Computed properties of TiCu2Al4 (R-3m)

TiCu2Al4 was built from TiPt2Al4 (R-3m; itself a constructed crystal) by replacing Pt by Cu.

r2SCAN: meta-GGA DFT (VASP), gave the structure
MACE-MPA-0: machine-learned potential, relaxed for itself

Computing times, on virtual CPUs of a shared AMD EPYC server
Method | k-points | One run
r2SCAN (VASP) | 11×11×11 | not given
r2SCAN (GPAW) | 11×11×11 | 7.4 min on 6 CPUs
TM (VASP) | 11×11×11 | not given
MACE-MPA-0 | n/a | under 1 s on 1 CPU
PBEsol+DMFT (w2dynamics) | 10×10×10 | not given
One run is the wall time to compute the 7-atom cell from scratch, at fixed geometry with those k-points, plus any analysis of its bands, orbitals and charges, which differs between methods. DMFT's k-points and times are for primitive cells, which can have fewer atoms, and one run covers its bands and all the iterations of its loop.

The density of states is a broadened average over interpolated bands, and can be 20% or more from the value at the Fermi level itself.

The crystal is trigonal (R-3m). Its primitive cell in extended XYZ format, in Å:
7
Lattice="-1.21 3.3879 -2.077 1.21 -3.3879 -2.077 -6.1725 -3.4779 2.077" pbc="T T T"
Al -2.577 -0.921 0
Al -3.595 -2.557 -2.077
Al -1.517 0.731 -2.077
Al -4.655 -4.209 0
Ti 0 0 0
Cu -4.938 -1.764 0
Cu -1.234 -1.714 -2.077

Property | Method and value
Formation energy (eV/atom) | r2SCAN gives −0.296, MACE-MPA-0 gives −0.245
Volume per atom (Å³) | r2SCAN gives 14.91, MACE-MPA-0 gives 14.99
Bulk modulus (GPa) | MACE-MPA-0 gives 114
Density of states at E_F (states/eV per atom) | r2SCAN gives 0.29

It has no band gap in r2SCAN. The force field EAM has no result, as it relaxes the crystal to another structure. Dynamical mean-field theory (PBEsol+DMFT in w2dynamics; U = 3.7 eV and J = 0.57 eV on Ti d) describes the paramagnet at 600 K. Such results depend on U and J. The paramagnet is a Fermi liquid. It has a mass enhancement of 1.1 and no large unscreened d moment.

At 0 K, MACE-MPA-0 finds it unstable, with imaginary vibration in a supercell of 28 atoms (down to 71i cm⁻¹).